Relaxed crystal structures

Ti2NbC3 (Pnma), relaxed in PBEsol:
{"group": "Pnma", "cell": {"a": 6.151, "b": 4.352, "c": 9.232}, "sites": [["Ti", "4c", 0.1243, 0.25, 0.0831], ["Ti", "4c", 0.1237, 0.25, 0.751], ["Nb", "4c", 0.127, 0.25, 0.4156], ["C", "4c", 0.3712, 0.25, 0.9151], ["C", "4c", 0.3755, 0.25, 0.2496], ["C", "4c", 0.3778, 0.25, 0.5851]]}

TiP (Fm-3m), no spin, relaxed in r2SCAN:
{"group": "Fm-3m", "cell": {"a": 4.983}, "sites": [["Ti", "4a", 0, 0, 0], ["P", "4b", 0.5, 0.5, 0.5]]}
